Relaxed point defects in InGaAs2 (Pmc21)

Each is one defect in a periodic cell, named by the atoms that it adds and removes. Nearby atoms may have rearranged, and its site needn't be the most stable one. Unless it was free, the lattice is the bulk crystal's, which may come from another functional.

One As vacancy (As23Ga12In12, charge +3), relaxed in r2SCAN+rVV10:
47
Lattice="0 7.1794 -6.8137 0 7.1794 6.8137 12.3566 0 0" pbc="T T T"
As 2.007 6.087 -4.396
As 6.162 6.109 -4.368
As 10.314 6.076 -4.386
As 4.186 9.543 -4.226
As 8.172 9.536 -4.228
In 4.119 4.812 -3.418
In 8.199 4.806 -3.418
In 12.344 4.793 -3.359
Ga 6.177 8.329 -3.411
Ga 2.553 8.102 -3.272
Ga 9.805 8.101 -3.268
As 2.151 1.048 -0.993
As 10.228 1.049 -0.992
As 6.184 1.061 -0.972
As 6.187 8.265 -0.969
As 2.098 8.246 -0.928
As 10.275 8.254 -0.93
As 4.145 4.883 -0.791
As 8.214 4.88 -0.793
As 0.002 4.909 -0.714
As 4.141 12.047 -0.736
As 8.22 12.051 -0.737
As 12.355 12.066 -0.745
In 0.013 2.351 -0.52
In 0.011 9.543 -0.057
In 4.169 2.392 -0.044
In 8.204 2.389 -0.046
Ga 2.113 5.982 -0.026
Ga 6.183 6.035 -0.014
Ga 10.249 5.985 -0.034
In 4.164 9.551 0.022
In 8.208 9.556 0.02
Ga 2.095 13.177 -0.033
Ga 6.181 13.21 0.01
Ga 10.265 13.181 -0.026
As 2.141 6.084 2.415
As 6.173 6.106 2.434
As 10.199 6.085 2.408
As 0 9.465 2.602
As 4.144 9.497 2.631
As 8.209 9.494 2.631
Ga 2.107 8.355 3.343
Ga 10.251 8.354 3.342
Ga 6.178 8.334 3.402
In 4.166 4.834 3.481
In 8.18 4.829 3.478
In 12.347 5.316 3.525

One As vacancy (As23Ga12In12, charge -3), loosely relaxed in r2SCAN+rVV10:
47
Lattice="0 7.1794 -6.8137 0 7.1794 6.8137 12.3566 0 0" pbc="T T T"
As 6.18 6.071 -4.353
As 1.996 6.316 -4.384
As 10.355 6.3 -4.397
As 4.167 9.524 -4.183
As 8.175 9.518 -4.184
In 0 4.907 -3.455
In 4.005 4.905 -3.42
In 8.352 4.89 -3.423
Ga 6.173 8.359 -3.44
Ga 1.97 8.681 -3.372
Ga 10.368 8.663 -3.371
As 1.985 1.124 -0.96
As 6.181 1.111 -0.982
As 10.38 1.124 -0.962
As 6.183 8.304 -0.965
As 12.354 11.993 -1.015
As 0.001 4.939 -0.865
As 2.078 8.248 -0.903
As 10.295 8.232 -0.901
As 4.097 4.898 -0.769
As 8.257 4.889 -0.772
As 4.103 12.101 -0.791
As 8.243 12.095 -0.796
Ga 1.969 13.199 -0.053
Ga 10.374 13.197 -0.064
In 4.089 2.358 -0.012
In 8.272 2.351 -0.014
Ga 6.178 6.038 -0.035
In 0.005 9.583 0.023
In 4.1 9.586 0.004
In 8.274 9.577 -0.001
Ga 6.174 13.213 -0.019
Ga 2.03 6.022 0.091
Ga 10.327 6.005 0.094
In 0.001 2.51 0.24
As 6.176 6.166 2.435
As 10.606 5.846 2.537
As 1.755 5.864 2.533
As 4.04 9.503 2.648
As 8.324 9.488 2.644
As 0.003 9.515 2.651
In 12.341 3.313 3.034
In 4.051 4.893 3.347
In 8.296 4.887 3.34
Ga 2 8.212 3.389
Ga 10.369 8.205 3.387
Ga 6.179 8.435 3.359

One As vacancy (As23Ga12In12, charge +1), relaxed in r2SCAN+rVV10:
47
Lattice="0 7.1794 -6.8137 0 7.1794 6.8137 12.3566 0 0" pbc="T T T"
As 6.147 6.103 -4.379
As 10.322 6.104 -4.391
As 2.057 6.054 -4.315
As 8.233 9.456 -4.181
As 0.037 9.556 -4.149
As 4.075 9.554 -4.15
Ga 2.057 8.337 -3.453
In 4.13 4.762 -3.416
In 8.234 4.848 -3.405
In 12.336 4.767 -3.423
Ga 6.144 8.374 -3.419
Ga 10.327 8.37 -3.419
As 6.198 1.093 -0.964
As 10.287 1.098 -0.963
As 2.069 8.292 -0.97
As 6.196 8.275 -0.964
As 10.302 8.273 -0.963
As 2.061 1.041 -0.888
As 4.181 4.821 -0.762
As 12.298 4.822 -0.768
As 8.241 4.905 -0.75
As 0.023 12.076 -0.814
As 4.097 12.071 -0.828
As 8.235 12.067 -0.774
Ga 2.062 5.951 -0.488
In 4.138 2.31 0.047
In 12.345 2.315 0.049
In 8.241 2.389 0.007
Ga 6.196 6.061 0.031
Ga 10.288 6.061 0.038
In 4.145 9.569 -0.044
In 8.25 9.567 0.001
In 12.35 9.57 -0.047
Ga 6.167 13.204 -0.035
Ga 10.302 13.208 -0.043
Ga 2.068 13.125 0.059
As 6.025 6.03 2.483
As 10.439 6.027 2.492
As 0.01 9.408 2.596
As 4.124 9.405 2.6
As 8.244 9.481 2.638
In 0.461 4.967 3.345
In 3.626 4.975 3.324
In 8.223 4.789 3.403
Ga 6.2 8.293 3.389
Ga 10.288 8.295 3.39
Ga 2.065 8.502 3.531

One As vacancy (As23Ga12In12, charge -1), relaxed in r2SCAN+rVV10:
47
Lattice="0 7.1794 -6.8137 0 7.1794 6.8137 12.3566 0 0" pbc="T T T"
As 10.318 6.038 -4.355
As 2.055 6.071 -4.383
As 6.145 6.036 -4.343
As 0.02 9.461 -4.247
As 4.127 9.459 -4.246
As 8.242 9.455 -4.17
Ga 2.078 8.326 -3.487
In 8.231 4.764 -3.396
Ga 6.174 8.308 -3.42
Ga 10.325 8.312 -3.426
In 0.055 4.818 -3.294
In 4.048 4.807 -3.285
As 6.181 1.129 -0.972
As 10.301 1.133 -0.978
As 6.171 8.264 -0.957
As 10.326 8.26 -0.959
As 2.071 8.383 -1.035
As -0.001 12.117 -0.815
As 4.123 12.109 -0.813
As 8.236 12.092 -0.765
As 8.233 4.916 -0.742
As 0.117 4.96 -0.632
As 3.988 4.966 -0.622
In 0.077 2.359 -0.078
In 4.042 2.361 -0.079
In 8.242 2.401 0.009
Ga 6.129 6.015 0.033
Ga 10.335 6.01 0.037
In 0.005 9.633 -0.044
In 4.133 9.63 -0.033
In 8.248 9.552 -0.031
Ga 2.063 13.232 -0.022
Ga 6.16 13.233 -0.012
Ga 10.311 13.238 -0.023
Ga 2.032 6.418 0.463
As 5.979 5.991 2.501
As 10.5 5.989 2.505
As 8.237 9.413 2.616
As 0.009 9.471 2.602
As 4.103 9.452 2.612
Ga 2.046 8.057 2.922
In 0.54 4.804 3.369
In 3.595 4.794 3.367
In 8.234 4.817 3.395
Ga 6.151 8.271 3.363
Ga 10.326 8.276 3.358
As 2.057 8.198 5.583

One As vacancy (As23Ga12In12, charge +2, atomic moments summing to 0.4 μB), relaxed in r2SCAN+rVV10:
47
Lattice="0 7.1794 -6.8137 0 7.1794 6.8137 12.3566 0 0" pbc="T T T"
As 2.005 6.087 -4.412
As 6.166 6.095 -4.371
As 10.334 6.088 -4.41
As 4.189 9.548 -4.223
As 8.168 9.545 -4.226
In 4.102 4.807 -3.423
In 8.233 4.811 -3.429
In 12.348 4.788 -3.351
Ga 6.177 8.323 -3.406
Ga 2.472 8.154 -3.309
Ga 9.896 8.166 -3.316
As 6.181 1.081 -0.993
As 6.183 8.282 -0.962
As 2.079 1.088 -0.929
As 10.28 1.089 -0.938
As 2.074 8.271 -0.942
As 10.293 8.276 -0.948
As -0.001 12.046 -0.857
As 4.132 4.894 -0.792
As 8.232 4.894 -0.799
As 4.137 12.069 -0.76
As 8.224 12.072 -0.761
As 0.005 4.954 -0.717
In 0.001 2.426 -0.164
Ga 2.067 13.176 -0.062
Ga 10.295 13.181 -0.061
In 4.156 2.389 -0.045
In 8.208 2.391 -0.048
Ga 2.116 6.022 0.014
Ga 6.185 6.038 -0.031
Ga 10.252 6.024 0.004
In 0.004 9.585 -0.015
In 4.14 9.57 0.015
In 8.227 9.573 0.007
Ga 6.181 13.226 -0.004
As 6.176 6.124 2.421
As 10.29 6.069 2.447
As 2.05 6.061 2.457
As -0.001 9.477 2.621
As 4.091 9.472 2.64
As 8.259 9.477 2.632
In 12.342 4.694 3.292
In 4.142 4.868 3.435
In 8.207 4.863 3.434
Ga 2.034 8.328 3.409
Ga 10.319 8.334 3.4
Ga 6.179 8.364 3.371

One As vacancy (As23Ga12In12, charge -2, atomic moments summing to 0.6 μB), relaxed in r2SCAN+rVV10:
47
Lattice="0 7.1794 -6.8137 0 7.1794 6.8137 12.3566 0 0" pbc="T T T"
As 6.182 6.065 -4.356
As 1.992 6.316 -4.368
As 10.368 6.274 -4.418
As 4.202 9.519 -4.172
As 8.17 9.528 -4.209
Ga 10.396 8.676 -3.526
In 0.007 4.883 -3.42
In 4.008 4.898 -3.419
In 8.349 4.888 -3.439
Ga 6.192 8.334 -3.419
Ga 1.989 8.705 -3.388
As 6.156 1.099 -0.993
As 10.313 1.09 -0.963
As 6.175 8.299 -0.952
As 10.33 8.26 -1.009
As -0.001 11.973 -0.975
As 1.967 1.117 -0.902
As 2.059 8.24 -0.917
As 0.007 4.91 -0.796
As 4.107 4.889 -0.771
As 8.261 4.903 -0.793
As 4.106 12.086 -0.776
As 8.23 12.076 -0.808
Ga 10.341 13.165 -0.072
In 4.091 2.361 0.004
In 8.223 2.375 -0.032
Ga 6.181 6.036 -0.037
In 0.003 9.559 0.048
In 4.087 9.569 0.015
In 8.29 9.558 -0.036
Ga 1.99 13.185 -0.032
Ga 6.177 13.211 -0.013
Ga 2.059 6.016 0.093
Ga 10.324 6.039 0.059
In 12.267 2.446 0.234
As 6.187 6.17 2.428
As 1.824 5.872 2.537
As 10.575 5.882 2.507
As 8.315 9.493 2.615
As 4.016 9.488 2.663
As 12.343 9.504 2.67
In 0.097 3.562 3.159
In 8.292 4.89 3.335
In 4.101 4.878 3.37
Ga 1.968 8.22 3.433
Ga 10.343 8.217 3.385
Ga 6.172 8.435 3.35

One Ga vacancy (As24Ga11In12, charge -3), loosely relaxed in r2SCAN+rVV10:
47
Lattice="0 7.1794 -6.8137 0 7.1794 6.8137 12.3566 0 0" pbc="T T T"
As 2.052 6.114 -4.637
As 6.155 6.062 -4.387
As 10.308 6.066 -4.383
As 0.02 9.477 -4.193
As 4.085 9.473 -4.194
As 8.23 9.474 -4.192
Ga 6.147 8.322 -3.459
Ga 10.317 8.326 -3.456
In 8.232 4.819 -3.421
In 0.114 4.871 -3.424
In 3.991 4.869 -3.428
Ga 2.051 8.205 -3.399
As 6.154 1.087 -0.954
As 6.155 8.259 -0.98
As 10.319 8.262 -0.98
As 10.317 1.089 -0.95
As 2.056 8.289 -0.922
As 0.018 4.868 -0.767
As 4.096 4.871 -0.773
As 8.237 4.882 -0.771
As 8.242 12.062 -0.784
As 0.176 12.203 -0.683
As 3.95 12.198 -0.687
In 0.134 2.316 -0.051
In 3.98 2.317 -0.054
Ga 6.116 13.132 -0.073
Ga 10.367 13.135 -0.066
In 8.235 2.345 -0.022
Ga 2.058 6.048 0.038
Ga 6.152 6.014 -0.011
Ga 10.323 6.017 -0.01
In 8.235 9.538 -0.041
In 4.128 9.671 -0.043
In 12.343 9.676 -0.041
As 2.056 6.091 2.484
As 6.148 6.083 2.452
As 10.323 6.084 2.452
As 0.004 9.5 2.626
As 4.105 9.501 2.623
As 8.234 9.47 2.615
In 8.235 4.82 3.392
Ga 6.152 8.351 3.398
Ga 10.318 8.35 3.401
In 0.006 4.784 3.525
In 4.108 4.781 3.521
Ga 2.058 8.353 3.503
As 2.059 7.951 5.923

One Ga vacancy (As24Ga11In12, charge -2, atomic moments summing to 0.6 μB), loosely relaxed in r2SCAN+rVV10:
47
Lattice="0 7.1794 -6.8137 0 7.1794 6.8137 12.3566 0 0" pbc="T T T"
As 2.048 6.124 -4.653
As 6.156 6.066 -4.38
As 10.303 6.072 -4.379
As 0.015 9.482 -4.183
As 4.083 9.471 -4.182
As 8.227 9.478 -4.186
Ga 6.149 8.327 -3.45
Ga 10.31 8.332 -3.45
In 8.231 4.82 -3.421
In 0.11 4.888 -3.428
In 3.987 4.887 -3.432
Ga 2.043 8.215 -3.396
As 6.18 1.08 -0.958
As 10.296 1.084 -0.957
As 6.132 8.266 -0.975
As 10.342 8.267 -0.975
As 2.055 8.28 -0.926
As 0.029 4.845 -0.776
As 4.088 4.848 -0.78
As 8.238 4.896 -0.776
As 8.248 12.036 -0.787
As 0.184 12.23 -0.69
As 3.958 12.223 -0.703
Ga 6.137 13.129 -0.061
Ga 10.354 13.134 -0.058
In 0.094 2.282 -0.029
In 4.03 2.285 -0.026
In 8.238 2.365 -0.009
Ga 2.059 6.019 0.03
Ga 6.146 6.007 -0.01
Ga 10.332 6.006 -0.008
In 8.237 9.509 -0.039
In 0.009 9.67 -0.02
In 4.106 9.667 -0.025
As 6.149 6.091 2.448
As 10.317 6.091 2.449
As 2.054 6.075 2.464
As 0.008 9.508 2.64
As 4.101 9.51 2.636
As 8.233 9.476 2.612
In 8.231 4.826 3.39
Ga 6.157 8.36 3.394
Ga 10.307 8.359 3.395
In 4.114 4.796 3.505
In 12.353 4.801 3.515
Ga 2.056 8.33 3.462
As 2.062 7.965 5.898

One In vacancy (As24Ga12In11, charge -3), relaxed in r2SCAN+rVV10:
47
Lattice="0 7.1794 -6.8137 0 7.1794 6.8137 12.3566 0 0" pbc="T T T"
As 0 9.452 -4.506
As 2.035 6.098 -4.381
As 6.181 6.086 -4.385
As 10.324 6.097 -4.384
As 4.086 9.456 -4.208
As 8.269 9.459 -4.211
Ga 6.18 8.36 -3.454
In 4.094 4.816 -3.408
In 8.267 4.819 -3.404
Ga 1.939 8.381 -3.448
Ga 10.419 8.381 -3.446
In 0.001 4.819 -3.274
As 2.058 8.282 -0.972
As 6.181 8.266 -0.975
As 10.303 8.281 -0.967
As 6.181 1.139 -0.949
As 1.712 1.246 -0.859
As 10.645 1.241 -0.866
As 4.086 4.872 -0.763
As 8.277 4.874 -0.759
As 0.001 12.062 -0.788
As 4.101 12.089 -0.787
As 8.258 12.089 -0.794
As 0.007 4.62 -0.658
In 3.964 2.296 -0.068
In 8.398 2.297 -0.071
Ga 1.942 6.005 -0.061
Ga 10.429 6.004 -0.061
Ga 6.182 13.222 -0.054
Ga 2.036 13.329 -0.065
Ga 10.322 13.328 -0.068
Ga 6.182 5.987 -0.042
In 0.003 9.568 0.029
In 4.108 9.563 -0.003
In 8.252 9.567 -0.003
As 2.02 6.093 2.432
As 6.177 6.087 2.435
As 10.34 6.096 2.429
As 4.093 9.46 2.645
As 8.263 9.464 2.643
As 12.355 9.481 2.656
In 0 4.657 3.366
In 4.086 4.799 3.372
In 8.271 4.803 3.367
Ga 6.18 8.346 3.395
Ga 2.034 8.294 3.527
Ga 10.322 8.297 3.522

One In vacancy (As24Ga12In11, charge -2, atomic moments summing to 0.6 μB), loosely relaxed in r2SCAN+rVV10:
47
Lattice="0 7.1794 -6.8137 0 7.1794 6.8137 12.3566 0 0" pbc="T T T"
As 12.35 9.456 -4.536
As 2.044 6.105 -4.372
As 6.182 6.089 -4.389
As 10.319 6.102 -4.37
As 4.094 9.461 -4.206
As 8.249 9.466 -4.205
Ga 1.944 8.401 -3.461
Ga 10.397 8.401 -3.46
In 4.104 4.824 -3.414
In 8.256 4.827 -3.409
Ga 6.172 8.357 -3.439
In 0.004 4.804 -3.333
As 6.184 1.112 -0.956
As 2.025 8.254 -0.987
As 6.182 8.278 -0.965
As 10.335 8.259 -0.986
As 10.662 1.249 -0.856
As 1.696 1.256 -0.85
As 4.115 4.857 -0.774
As 8.248 4.858 -0.769
As 0.004 12.055 -0.799
As 4.086 12.081 -0.79
As 8.279 12.085 -0.794
As 0.002 4.704 -0.706
In 3.98 2.278 -0.061
In 8.384 2.28 -0.06
Ga 6.183 13.191 -0.054
Ga 2.01 5.979 -0.021
Ga 6.182 5.998 -0.023
Ga 10.353 5.984 -0.019
In 4.086 9.539 -0.007
In 8.277 9.547 -0.007
In 0.005 9.557 0.028
Ga 2.03 13.312 -0.047
Ga 10.335 13.309 -0.044
As 6.18 6.094 2.443
As 2.035 6.102 2.458
As 10.33 6.109 2.458
As 0.004 9.475 2.63
As 4.093 9.467 2.635
As 8.265 9.472 2.635
In 0 4.671 3.366
In 4.099 4.801 3.374
In 8.265 4.806 3.37
Ga 6.179 8.358 3.391
Ga 2.04 8.324 3.532
Ga 10.322 8.336 3.526

One interstitial As atom (As25Ga12In12, charge +1), loosely relaxed in r2SCAN+rVV10:
49
Lattice="0 7.1794 -6.8137 0 7.1794 6.8137 12.3566 0 0" pbc="T T T"
As 2.087 6.083 -4.368
As 10.292 6.084 -4.378
As 6.179 6.015 -4.333
As 4.274 9.428 -4.112
As 8.088 9.405 -4.129
In 0.009 4.829 -3.473
In 4.116 4.767 -3.365
In 8.253 4.785 -3.371
Ga 6.174 8.211 -3.33
Ga 2.245 8.28 -3.332
Ga 10.119 8.273 -3.332
As 2.107 1.031 -0.958
As 6.158 1.046 -0.942
As 0.004 4.952 -0.859
As 2.068 8.233 -0.915
As 6.175 8.206 -0.897
As 10.275 8.239 -0.914
As 4.133 4.834 -0.735
As 8.234 4.831 -0.74
As 0.007 12.006 -0.717
As 4.131 12.025 -0.734
As 8.231 12.029 -0.748
In 12.33 2.405 -0.384
Ga 2.084 5.966 -0.009
Ga 6.188 5.975 0.043
Ga 10.285 5.969 -0.012
In 4.129 9.523 0.026
In 8.215 9.534 0.022
In 12.353 9.484 0.019
Ga 2.077 13.157 0.004
Ga 6.181 13.179 0.025
Ga 10.292 13.152 -0.008
In 4.138 2.345 0.078
In 8.19 2.335 0.058
As 1.192 2.817 2.116
As 11.174 2.838 2.161
As 2.138 6.092 2.456
As 6.19 6.078 2.485
As 10.24 6.102 2.453
As 4.132 9.461 2.645
As 8.21 9.48 2.642
As 12.355 9.46 2.656
In 8.206 4.741 3.44
Ga 2.092 8.342 3.399
Ga 6.178 8.319 3.427
Ga 10.251 8.354 3.387
In 4.176 4.756 3.457
In 0.011 5.029 3.511
As 10.221 8.203 5.837

One interstitial As atom (As25Ga12In12, charge +3), loosely relaxed in r2SCAN+rVV10:
49
Lattice="0 7.1794 -6.8137 0 7.1794 6.8137 12.3566 0 0" pbc="T T T"
As 2.064 6.113 -4.417
As 6.141 6.075 -4.371
As 10.338 6.07 -4.368
As 4.131 9.441 -4.174
As 8.235 9.423 -4.173
As 12.328 9.427 -4.163
In 4.07 4.791 -3.461
In 0.059 4.801 -3.45
In 8.238 4.919 -3.406
Ga 2.05 8.321 -3.419
Ga 6.185 8.307 -3.41
Ga 10.273 8.295 -3.389
As 2.059 1.057 -0.965
As 2.047 8.281 -0.977
As 6.16 1.141 -0.942
As 10.309 1.146 -0.948
As 6.195 8.269 -0.927
As 10.268 8.268 -0.905
As 0.142 4.803 -0.828
As 3.995 4.811 -0.84
As 4.128 12.058 -0.764
As 12.327 12.068 -0.766
As 8.229 12.27 -0.803
As 8.249 4.914 -0.723
Ga 5.972 5.945 -0.122
Ga 10.534 5.943 -0.112
In 8.222 9.815 -0.088
In 0.034 2.33 0.026
In 4.079 2.341 0.017
In 8.236 2.366 0.024
Ga 2.068 6.066 -0.018
In 4.1 9.546 0.004
In 0.009 9.559 0.008
Ga 2.056 13.19 -0.044
Ga 6.12 13.271 -0.007
Ga 10.335 13.28 -0.006
As 8.248 7.128 1.169
As 2.075 6.104 2.425
As 6.177 6.112 2.401
As 10.315 6.115 2.404
As 8.236 9.425 2.62
As 0.051 9.488 2.62
As 4.08 9.474 2.616
In 0.109 4.712 3.449
In 4.03 4.722 3.45
In 8.244 4.716 3.432
Ga 2.064 8.334 3.416
Ga 6.089 8.376 3.441
Ga 10.4 8.387 3.434

One interstitial As atom (As25Ga12In12, charge -1), loosely relaxed in r2SCAN+rVV10:
49
Lattice="0 7.1794 -6.8137 0 7.1794 6.8137 12.3566 0 0" pbc="T T T"
As 2.084 6.032 -4.378
As 10.269 6.039 -4.381
As 6.168 6.063 -4.36
As 4.25 9.424 -4.127
As 8.088 9.423 -4.131
In 4.141 4.777 -3.357
In 8.203 4.791 -3.367
In 12.352 4.821 -3.421
Ga 2.207 8.227 -3.376
Ga 10.137 8.236 -3.38
Ga 6.169 8.261 -3.339
As 6.187 1.049 -0.945
As 2.084 8.21 -0.94
As 6.182 8.179 -0.904
As 10.286 8.216 -0.948
As 12.353 4.892 -0.808
As 4.125 12.006 -0.777
As 8.236 12.007 -0.778
As 4.111 4.811 -0.725
As 8.237 4.816 -0.732
As 0.002 12.005 -0.743
In 0.017 2.372 -0.075
Ga 6.176 5.943 0.048
Ga 2.059 5.975 0.027
Ga 10.29 5.981 0.024
In 0.007 9.488 -0.021
In 4.137 9.512 0.012
In 8.233 9.51 0.009
Ga 2.076 13.163 -0.03
Ga 6.179 13.161 -0.018
Ga 10.286 13.16 -0.032
In 4.103 2.295 0.063
In 8.27 2.303 0.063
As 1.285 2.855 2.264
As 11.055 2.872 2.271
As 6.181 6.031 2.494
As 2.074 6.201 2.47
As 10.269 6.22 2.467
As 0.008 9.506 2.625
As 4.194 9.493 2.638
As 8.176 9.506 2.639
In 4.068 4.768 3.398
In 8.292 4.764 3.397
Ga 6.19 8.276 3.421
Ga 2.122 8.416 3.362
Ga 10.251 8.431 3.368
In 12.343 4.939 3.477
As 2.075 8.218 5.805
As 10.304 8.22 5.815

One interstitial As atom (As25Ga12In12, charge -3), relaxed in r2SCAN+rVV10:
49
Lattice="0 7.1794 -6.8137 0 7.1794 6.8137 12.3566 0 0" pbc="T T T"
As 10.31 6.247 -4.479
As 2.219 5.964 -4.425
As 6.027 5.986 -4.43
As 4.094 9.47 -4.218
As 0.345 9.241 -4.013
As 7.888 9.262 -4.041
Ga 10.299 8.599 -3.603
In 8.229 5.023 -3.466
In 4.134 4.54 -3.401
In 0.019 5.007 -3.446
Ga 5.934 8.16 -3.37
Ga 2.29 8.119 -3.349
As 10.304 8.164 -1.081
As 1.987 1.049 -0.981
As 6.259 1.05 -0.977
As 10.306 1.13 -0.977
As 2.126 8.197 -0.908
As 6.125 8.206 -0.926
As 8.246 11.991 -0.861
As 12.348 11.994 -0.871
As 4.115 4.773 -0.773
As 0.015 4.873 -0.814
As 8.202 4.887 -0.836
As 4.116 12.009 -0.824
In 8.29 9.473 -0.068
In 12.315 9.48 -0.079
Ga 2.051 13.148 -0.078
Ga 6.188 13.147 -0.079
Ga 10.299 13.186 -0.135
In 4.12 2.233 -0.04
Ga 2.067 5.949 -0.018
Ga 6.161 5.963 -0.022
In 4.13 9.527 0.052
In 8.279 2.395 0.156
In 12.337 2.375 0.18
Ga 10.279 5.904 0.185
As 10.312 3.626 1.67
As 1.972 6.012 2.438
As 6.255 6.017 2.44
As 10.267 6.58 2.578
As 0.066 9.668 2.584
As 8.173 9.677 2.593
As 4.125 9.255 2.657
In 8.394 4.726 3.283
In 12.18 4.737 3.272
In 4.114 4.802 3.357
Ga 1.967 8.267 3.378
Ga 6.284 8.269 3.377
Ga 10.304 8.751 3.423

One interstitial As atom (As25Ga12In12, charge +2, atomic moments summing to 0.6 μB), loosely relaxed in r2SCAN+rVV10:
49
Lattice="0 7.1794 -6.8137 0 7.1794 6.8137 12.3566 0 0" pbc="T T T"
As 2.057 6.094 -4.39
As 6.138 6.065 -4.372
As 10.33 6.072 -4.386
As 0.015 9.439 -4.206
As 4.12 9.446 -4.176
As 8.243 9.42 -4.186
In 0.033 4.791 -3.446
In 4.078 4.778 -3.436
In 8.239 4.919 -3.389
Ga 2.067 8.31 -3.417
Ga 6.173 8.311 -3.425
Ga 10.325 8.318 -3.447
As 2.066 1.068 -0.97
As 2.074 8.274 -0.972
As 6.194 8.282 -0.953
As 10.332 8.315 -0.998
As 6.161 1.125 -0.933
As 10.313 1.131 -0.941
As 0.08 4.844 -0.828
As 4.027 4.837 -0.812
As 4.109 12.058 -0.758
As 12.355 12.071 -0.758
As 8.228 12.209 -0.798
As 8.239 4.925 -0.724
Ga 6.01 5.99 -0.075
Ga 10.467 6.032 -0.108
In 8.27 9.727 -0.119
In 0.04 2.365 -0.006
In 4.089 2.357 0.02
In 8.237 2.381 0.007
Ga 2.051 6.051 -0.025
In 0.036 9.562 -0.011
In 4.119 9.552 0.003
Ga 2.067 13.207 -0.017
Ga 6.129 13.242 -0.012
Ga 10.327 13.247 -0.024
As 8.261 7.152 1.295
As 2.024 6.096 2.423
As 6.108 6.069 2.448
As 10.333 6.097 2.415
As 8.227 9.441 2.629
As 0.035 9.477 2.612
As 4.082 9.461 2.62
In 4.005 4.74 3.447
In 8.211 4.721 3.421
Ga 2.054 8.323 3.405
Ga 6.091 8.344 3.447
Ga 10.385 8.37 3.439
In 0.094 4.709 3.459

One interstitial As atom (As25Ga12In12, charge -2, atomic moments summing to 0.6 μB), loosely relaxed in r2SCAN+rVV10:
49
Lattice="0 7.1794 -6.8137 0 7.1794 6.8137 12.3566 0 0" pbc="T T T"
As 10.307 6.214 -4.455
As 2.195 5.943 -4.422
As 6.045 5.972 -4.417
As 4.095 9.461 -4.206
As 0.324 9.269 -4.064
As 7.918 9.298 -4.062
In 8.232 4.981 -3.451
Ga 10.3 8.53 -3.548
In 4.133 4.551 -3.395
In 0.013 4.952 -3.445
Ga 2.278 8.106 -3.371
Ga 5.953 8.15 -3.382
As 10.298 8.224 -1.059
As 2.006 1.05 -0.984
As 6.247 1.061 -0.971
As 10.302 1.122 -0.986
As 2.113 8.205 -0.929
As 6.123 8.211 -0.941
As 4.113 4.785 -0.769
As 0.014 4.88 -0.817
As 8.215 4.893 -0.818
As 4.115 12.015 -0.814
As 8.241 12.012 -0.841
As 12.34 12.01 -0.849
In 8.255 9.496 -0.063
In 12.337 9.5 -0.067
Ga 2.054 13.154 -0.071
Ga 6.178 13.162 -0.066
Ga 10.292 13.193 -0.108
In 4.121 2.254 -0.03
Ga 2.069 5.964 -0.024
Ga 6.162 5.971 -0.02
In 4.124 9.528 0.039
In 8.278 2.399 0.13
In 12.353 2.379 0.118
Ga 10.293 5.975 0.089
As 10.346 3.638 1.734
As 2 6.018 2.43
As 6.246 6.026 2.439
As 10.296 6.502 2.52
As 4.114 9.271 2.645
As 0.045 9.615 2.589
As 8.155 9.648 2.59
In 8.366 4.749 3.321
In 12.244 4.741 3.307
In 4.122 4.799 3.369
Ga 1.978 8.264 3.378
Ga 6.249 8.272 3.383
Ga 10.267 8.694 3.399

One interstitial Ga atom (As24Ga13In12, charge +1), relaxed in r2SCAN+rVV10:
49
Lattice="0 7.1794 -6.8137 0 7.1794 6.8137 12.3566 0 0" pbc="T T T"
As 2.058 6.089 -4.383
As 6.162 6.094 -4.372
As 10.31 6.088 -4.37
As 8.235 9.446 -4.184
As 0.001 9.451 -4.175
As 4.111 9.463 -4.177
In 0.018 4.796 -3.438
In 4.103 4.794 -3.444
In 8.232 4.858 -3.388
Ga 2.057 8.315 -3.421
Ga 6.167 8.33 -3.419
Ga 10.301 8.326 -3.417
As 2.062 1.06 -0.963
As 6.161 1.125 -0.96
As 10.314 1.122 -0.959
As 2.052 8.269 -0.968
As 6.188 8.28 -0.952
As 10.284 8.28 -0.951
As 0.086 4.839 -0.81
As 4.048 4.845 -0.819
As -0.001 12.054 -0.761
As 8.235 12.218 -0.81
As 8.243 4.899 -0.749
As 4.115 12.051 -0.75
Ga 6.06 5.972 -0.07
Ga 10.438 5.973 -0.074
In 8.233 9.751 -0.087
In 0.029 2.352 0.012
In 4.092 2.361 0.009
In 8.239 2.372 -0.003
Ga 2.066 6.044 -0.011
In 0.005 9.547 0.002
In 4.108 9.539 -0.001
Ga 2.058 13.189 -0.013
Ga 10.336 13.248 -0.011
Ga 6.137 13.251 -0.012
Ga 8.244 7.16 1.177
As 2.068 6.091 2.437
As 6.118 6.058 2.447
As 10.359 6.065 2.442
As 0.022 9.472 2.627
As 4.098 9.467 2.623
As 8.235 9.506 2.622
In 0.062 4.757 3.436
In 8.24 4.765 3.396
Ga 2.061 8.323 3.402
Ga 6.138 8.347 3.404
Ga 10.34 8.351 3.405
In 4.06 4.763 3.452

One interstitial In atom (As24Ga12In13, charge +3), relaxed in r2SCAN+rVV10:
49
Lattice="0 7.1794 -6.8137 0 7.1794 6.8137 12.3566 0 0" pbc="T T T"
As 10.276 6.049 -4.366
As 2.054 6.052 -4.372
As 6.165 6.024 -4.347
As 0.017 9.462 -4.189
As 4.145 9.461 -4.187
As 8.235 9.477 -4.175
In 8.246 4.749 -3.398
In 4.091 4.761 -3.396
In 12.343 4.785 -3.425
Ga 6.134 8.239 -3.412
Ga 2.156 8.26 -3.429
Ga 10.309 8.263 -3.402
As 10.287 1.06 -0.964
As 2.048 8.228 -0.994
As 6.219 8.229 -0.977
As 10.309 8.397 -0.978
As 4.126 4.884 -0.783
As 8.28 4.86 -0.754
As 12.34 4.886 -0.786
As 4.128 12.005 -0.779
As 0.014 12.064 -0.727
As 8.228 12.078 -0.723
In 8.062 2.22 -0.123
In 0.136 2.256 -0.137
Ga 10.318 6.195 -0.087
In 4.112 2.418 0.017
Ga 2.062 5.992 -0.019
Ga 6.177 5.998 -0.005
In 4.113 9.491 -0.03
In 0.056 9.564 0.012
In 8.209 9.579 0.004
Ga 2.093 13.144 0.003
Ga 6.153 13.141 0.025
Ga 10.307 13.177 0.001
In 10.283 3.615 1.27
As 2.076 6.065 2.418
As 6.125 6.079 2.424
As 10.275 6.061 2.453
As 0.026 9.448 2.631
As 8.228 9.422 2.625
As 4.114 9.464 2.596
In 4.106 4.783 3.422
Ga 2.091 8.303 3.358
Ga 6.15 8.318 3.352
Ga 10.318 8.409 3.409
In 0.079 4.84 3.495
In 8.12 4.857 3.499
As 2.176 8.185 5.81
As 6.034 8.171 5.802
